Relaxed structures from a DFT study of these cases:
- solid In(C15H27P2) (C15H27P2 has SMILES CC(C)(C)c1pc(C(C)(C)C)c(C(C)(C)C)[p-]1); molecular crystal, 2 formula units per primitive cell, an ordered model of a disordered crystal
- gaseous In(C15H27P2) (C15H27P2 has SMILES CC(C)(C)c1pc(C(C)(C)C)c(C(C)(C)C)[p-]1); 2 formula units per primitive cell, an ordered model of a disordered crystal

They can include metastable forms, forms that only their symmetry keeps from distorting, and reference structures, such as a clean host or a free molecule. Many lattices were held, and may come from another functional.

The crystal (In(C15H27P2)), relaxed in rev-vdW-DF2 with the lattice free:
{"group": "P-1", "cell": {"a": 6.108, "b": 11.185, "c": 13.34, "alpha": 67.32, "beta": 86.62, "gamma": 89.66}, "sites": [["C", "2i", 0.0425, 0.4198, 0.7683], ["C", "2i", 0.1374, 0.0462, 0.7981], ["C", "2i", 0.1543, 0.6288, 0.51], ["C", "2i", 0.1694, 0.8611, 0.9765], ["C", "2i", 0.2097, 0.8617, 0.4529], ["C", "2i", 0.2588, 0.8277, 0.801], ["C", "2i", 0.265, 0.9227, 0.8583], ["C", "2i", 0.2681, 0.6169, 0.7544], ["C", "2i", 0.2697, 0.7229, 0.6523], ["C", "2i", 0.2698, 0.4684, 0.7828], ["C", "2i", 0.29, 0.7299, 0.5332], ["C", "2i", 0.3163, 0.3927, 0.9036], ["C", "2i", 0.4536, 0.4284, 0.7185], ["C", "2i", 0.4645, 0.277, 0.4994], ["C", "2i", 0.4938, 0.0374, 0.1411], ["H", "2i", 0.0035, 0.1687, 0.0201], ["H", "2i", 0.0163, 0.5271, 0.3128], ["H", "2i", 0.0217, 0.3623, 0.4712], ["H", "2i", 0.0376, 0.9763, 0.2029], ["H", "2i", 0.0378, 0.8796, 0.4726], ["H", "2i", 0.0469, 0.316, 0.7821], ["H", "2i", 0.0781, 0.5694, 0.1709], ["H", "2i", 0.1498, 0.1139, 0.8397], ["H", "2i", 0.1755, 0.6485, 0.4223], ["H", "2i", 0.1769, 0.9314, 0.0158], ["H", "2i", 0.1874, 0.4054, 0.9599], ["H", "2i", 0.2, 0.5281, 0.554], ["H", "2i", 0.2024, 0.0959, 0.7131], ["H", "2i", 0.2189, 0.8603, 0.3706], ["H", "2i", 0.2607, 0.7747, 0.0247], ["H", "2i", 0.3115, 0.9442, 0.4498], ["H", "2i", 0.3217, 0.2884, 0.9188], ["H", "2i", 0.3725, 0.1957, 0.4933], ["H", "2i", 0.3867, 0.5355, 0.2696], ["H", "2i", 0.3905, 0.368, 0.4476], ["H", "2i", 0.3963, 0.1223, 0.0954], ["H", "2i", 0.4201, 0.993, 0.2249], ["H", "2i", 0.4335, 0.4631, 0.6309], ["H", "2i", 0.4448, 0.2688, 0.5846], ["H", "2i", 0.4602, 0.3215, 0.7499], ["H", "2i", 0.4751, 0.421, 0.924], ["H", "2i", 0.4835, 0.9663, 0.1027], ["In", "2i", 0.1475, 0.2585, 0.2469], ["P", "2i", 0.2566, 0.6596, 0.8718], ["P", "2i", 0.2715, 0.8808, 0.6593]]}

A free molecule (15 C, 27 H, 1 In and 2 P atoms), relaxed in rev-vdW-DF2:
45
pbc="F F F"
H -3.035 -1.657 2.721
H -3.283 -0.684 1.257
H -2.405 0.009 2.642
H -2.146 -3.462 1.306
H -0.737 -3.224 0.239
H -2.278 -2.433 -0.146
H 0.469 -2.444 2.594
H -1.104 -2.575 3.388
H -0.233 -1.027 3.411
H 2.802 -3.274 0.501
H 1.505 -2.957 -0.677
H 1.123 -3.152 1.046
H 3.458 -1.537 2.184
H 1.85 -0.98 2.705
H 2.978 0.16 1.943
H 3.031 -1.141 -1.489
H 4.134 -1.535 -0.145
H 3.592 0.14 -0.385
H -0.566 1.414 -3.867
H -1.649 2.811 -4.14
H -2.231 1.384 -3.231
H 0.712 4.073 -1.503
H 0.013 4.387 -3.115
H 1.153 3.037 -2.883
H -2.899 2.928 -1.301
H -2.289 4.322 -2.23
H -1.691 4.018 -0.576
In 0.317 2.03 1.453
C -0.512 -0.47 0.593
C 0.835 -0.381 0.141
C -0.474 1.544 -1.148
P -1.65 0.714 -0.159
P 1.158 0.92 -1.063
C -2.567 -0.911 2.059
C -1.611 -2.73 0.678
C -0.464 -1.907 2.789
C 1.852 -2.737 0.345
C 2.611 -0.88 1.925
C 3.275 -0.911 -0.441
C -1.359 2.03 -3.416
C 0.325 3.593 -2.417
C -2.005 3.532 -1.515
C -1.234 -1.49 1.523
C 2.093 -1.223 0.509
C -0.868 2.676 -2.101

A free molecule (15 C, 27 H, 1 In and 2 P atoms), relaxed in rev-vdW-DF2:
45
pbc="F F F"
H -2.853 0.877 1.977
H -3.888 -0.575 1.993
H -3.55 0.256 0.46
H -3.194 -2.691 0.942
H -1.572 -2.908 0.234
H -2.74 -1.83 -0.554
H -0.763 -2.167 2.768
H -2.452 -1.835 3.161
H -1.245 -0.541 3.307
H 1.691 -3.751 1.359
H 0.813 -3.278 -0.117
H 0.02 -3.179 1.469
H 2.402 -0.307 2.604
H 2.374 -2.029 3.051
H 0.883 -1.061 3.13
H 2.891 -1.971 -0.632
H 3.53 -2.455 0.961
H 3.496 -0.737 0.503
H 1.7 3.847 -1.305
H 1.754 4.044 -3.077
H 2.525 2.631 -2.311
H -1.801 3.047 -2.512
H -0.705 4.288 -3.169
H -0.863 4.078 -1.404
H 1.157 1.108 -3.849
H 0.403 2.55 -4.591
H -0.619 1.253 -3.905
In 0.476 2.06 1.368
C -0.74 -0.262 0.479
C 0.651 -0.542 0.366
C 0.191 1.467 -1.317
P -1.346 1.052 -0.603
P 1.554 0.502 -0.792
C -3.111 -0.039 1.423
C -2.368 -2.178 0.422
C -1.547 -1.409 2.699
C 0.968 -3.029 0.945
C 1.799 -1.229 2.555
C 2.945 -1.686 0.43
C 1.657 3.306 -2.264
C -0.829 3.543 -2.367
C 0.318 1.816 -3.773
C -1.884 -0.971 1.262
C 1.541 -1.603 1.078
C 0.332 2.536 -2.405
